Relaxed point defects in Zr4Al4Cu7 (I-42m)

Each is one defect in a periodic cell, named by the atoms that it adds and removes. Nearby atoms may have rearranged, and its site needn't be the most stable one. Unless it was free, the lattice is the bulk crystal's, which may come from another functional.

One interstitial He atom (Al4Cu7HeZr4), relaxed in r2SCAN with the lattice free:
16
Lattice="-6.1765 0.0015 -0.0014 -6.175 -6.175 -0.0028 -15.436 -15.4361 6.2058" pbc="T T T"
Cu -9.257 -6.155 0.019
He -6.172 -6.163 0.023
Cu -6.166 -3.071 0.02
Cu -3.079 -3.07 0.019
Zr -7.622 -7.613 1.495
Zr -4.707 -4.697 1.502
Al -10.74 -7.755 1.628
Al -7.765 -4.555 1.629
Cu -15.425 -12.332 3.121
Cu -12.343 -9.239 3.122
Cu -9.25 -9.241 3.078
Cu -12.342 -12.333 3.171
Al -17.027 -17.018 4.614
Al -13.83 -13.821 4.619
Zr -20.145 -16.877 4.746
Zr -16.888 -13.959 4.748
